Relaxed surfaces of CaPo (P63/mmc)

Miller indices refer to the conventional cell with roughly a = 4.6 Å, c = 15.3 Å. A slab's termination, or an adsorbate's site, needn't be the most stable one. Unless it was free, the lattice is the bulk crystal's, which may come from another functional.

A (10-10) slab (12 Ca and 12 Po atoms), relaxed in r2SCAN+rVV10:
24
Lattice="4.5714 0 0 0 15.2657 0 0 0 28.2164" pbc="T T F"
Po 2.286 11.449 7.664
Ca 0 9.623 8.937
Ca 0 13.275 8.937
Po 2.286 0.035 10.08
Po 2.286 7.597 10.08
Ca 0 1.719 11.499
Ca 0 5.914 11.499
Po 0 11.449 11.657
Po 2.286 3.816 12.58
Ca 2.286 9.486 12.774
Ca 2.286 13.413 12.774
Po 0 0 14.108
Po 0 7.633 14.108
Ca 2.286 1.853 15.442
Ca 2.286 5.78 15.442
Po 2.286 11.449 15.636
Po 0 3.816 16.559
Ca 0 9.352 16.717
Ca 0 13.547 16.717
Po 2.286 7.668 18.136
Po 2.286 15.23 18.136
Ca 0 1.991 19.279
Ca 0 5.642 19.279
Po 2.286 3.816 20.553

A (11-28) slab (28 Ca and 28 Po atoms), relaxed in r2SCAN+rVV10:
56
Lattice="7.9178 0 0 0 23.8202 0 0 0 23.8563" pbc="T T F"
Po 7.898 1.449 7.394
Po 2.373 7.42 7.438
Po 0.02 13.359 7.394
Po 5.545 19.33 7.438
Ca 1.103 4.407 7.75
Ca 1.348 10.441 7.778
Ca 6.815 16.317 7.75
Ca 6.57 22.351 7.778
Po 3.989 11.545 8.913
Po 3.929 23.456 8.913
Po 6.477 5.605 9.04
Ca 4.991 8.438 9.004
Po 1.441 17.515 9.04
Ca 2.927 20.348 9.004
Ca 5.398 2.522 9.065
Ca 2.52 14.432 9.065
Ca 1.344 0.881 10.316
Ca 6.573 12.791 10.316
Po 2.688 3.84 10.448
Po 7.748 9.776 10.424
Po 5.23 15.75 10.448
Po 0.17 21.687 10.424
Ca 1.27 6.881 10.452
Ca 6.648 18.791 10.452
Ca 2.6 10.982 11.832
Ca 5.318 22.892 11.832
Po 6.667 2.074 11.928
Po 3.959 8.029 11.928
Po 1.251 13.984 11.928
Po 3.959 19.939 11.928
Ca 5.318 5.075 12.024
Ca 2.6 16.985 12.024
Po 2.688 0.307 13.408
Po 0.17 6.281 13.433
Ca 6.648 9.177 13.404
Po 5.23 12.218 13.408
Po 7.748 18.191 13.433
Ca 1.27 21.087 13.404
Ca 1.344 3.267 13.54
Ca 6.573 15.177 13.54
Ca 5.398 1.626 14.792
Po 1.441 10.452 14.816
Ca 2.52 13.536 14.792
Po 6.477 22.362 14.816
Po 3.929 4.512 14.943
Ca 2.927 7.62 14.852
Po 3.989 16.422 14.943
Ca 4.991 19.53 14.852
Ca 6.57 5.616 16.079
Ca 6.815 11.651 16.106
Ca 1.348 17.526 16.079
Ca 1.103 23.561 16.106
Po 5.545 8.637 16.418
Po 2.373 20.548 16.418
Po 7.898 2.698 16.462
Po 0.02 14.608 16.462

A (10-11) slab (24 Ca and 24 Po atoms), relaxed in r2SCAN+rVV10 with the first 18 atoms held:
48
Lattice="9.1427 0 0 2.2857 15.7707 0 0 0 26.5165" pbc="T T F"
Po 4.571 14.777 11.342
Po 9.143 14.777 11.342
Po 2.286 10.751 11.662
Po 6.857 10.751 11.662
Ca 4.571 8.543 12.452
Ca 9.143 8.543 12.452
Ca 4.571 0.492 13.091
Ca 9.143 0.492 13.091
Po 2.286 6.395 13.258
Po 6.857 6.395 13.258
Ca 4.571 12.297 13.426
Ca 9.143 12.297 13.426
Ca 4.571 4.246 14.064
Ca 9.143 4.246 14.064
Po 2.286 2.038 14.855
Po 6.857 2.038 14.855
Po 2.286 13.783 15.174
Po 6.857 13.783 15.174
Po 9.141 0.314 7.413
Po 4.608 11.706 7.824
Po 9.107 11.715 7.832
Ca 6.867 9.607 8.613
Ca 2.278 9.693 8.663
Ca 2.292 13.418 9.209
Po 4.565 7.429 9.337
Po 9.15 7.387 9.324
Ca 2.012 1.404 9.405
Ca 7.131 1.405 9.409
Ca 6.851 13.107 9.548
Ca 2.313 5.46 10.267
Ca 6.831 5.465 10.267
Po 4.57 3.039 10.621
Po 9.146 3.235 11.001
Po 9.14 9.554 15.516
Po 4.572 9.75 15.896
Ca 2.312 7.324 16.25
Ca 6.829 7.329 16.249
Ca 4.577 15.453 16.968
Ca 2.012 11.384 17.107
Ca 7.13 11.385 17.111
Po 4.577 5.36 17.179
Po 9.136 5.403 17.193
Ca 9.137 15.142 17.307
Ca 6.865 3.096 17.853
Ca 2.275 3.183 17.903
Po 4.534 1.083 18.692
Po 9.178 1.074 18.684
Po 9.145 12.475 19.104

A (10-13) slab (32 Ca and 32 Po atoms), relaxed in r2SCAN+rVV10 with the first 22 atoms held:
64
Lattice="9.1427 0 0 2.2857 19.3416 0 0 0 27.5186" pbc="T T F"
Po 2.286 3.364 11.527
Po 6.857 3.364 11.527
Ca 4.571 10.289 11.899
Ca 9.143 10.289 11.899
Po 4.571 7.187 12.829
Po 9.143 7.187 12.829
Ca 4.571 4.084 13.759
Ca 9.143 4.084 13.759
Po 2.286 11.009 14.131
Po 6.857 11.009 14.131
Ca 4.571 13.35 14.28
Ca 9.143 13.35 14.28
Po 2.286 15.642 14.391
Po 6.857 15.642 14.391
Ca 4.571 17.934 14.503
Ca 9.143 17.934 14.503
Po 4.571 0.933 14.652
Po 9.143 0.933 14.652
Ca 2.286 7.858 15.023
Ca 6.857 7.858 15.023
Po 2.286 4.756 15.954
Po 6.857 4.756 15.954
Po 2.285 15.768 7.901
Po 6.858 15.782 7.908
Po 4.571 0.973 8.033
Po 9.143 1.072 8.026
Ca 9.143 8.571 8
Ca 4.553 18.011 8.142
Ca 9.161 18.013 8.142
Ca 2.381 3.284 8.343
Ca 6.76 3.284 8.343
Po 4.57 5.64 8.321
Po 9.141 5.595 8.357
Ca 2.287 12.895 9.047
Ca 6.855 12.904 9.041
Po 2.339 9.753 9.548
Po 6.805 9.757 9.547
Ca 2.381 6.459 10.53
Ca 6.761 6.461 10.529
Po 4.572 13.473 11.087
Po 9.143 13.487 11.086
Ca 2.283 15.908 11.143
Ca 6.86 15.915 11.143
Ca 9.143 1.057 11.313
Po 4.564 18.111 11.325
Po 9.15 18.115 11.326
Ca 4.571 1.036 11.351
Ca 2.153 1.681 17.086
Ca 6.995 1.681 17.088
Ca 2.28 10.893 17.32
Ca 6.864 10.894 17.321
Po 4.574 8.533 17.366
Po 9.144 8.543 17.357
Ca 2.287 15.436 17.545
Ca 6.855 15.418 17.475
Po 4.568 13.134 17.618
Po 9.147 13.141 17.617
Ca 4.571 5.382 17.927
Po 4.538 17.685 17.861
Po 9.173 17.683 17.86
Ca 9.142 5.357 17.983
Po 4.575 2.538 19.138
Po 9.147 2.579 19.197
Ca 6.856 18.926 19.412
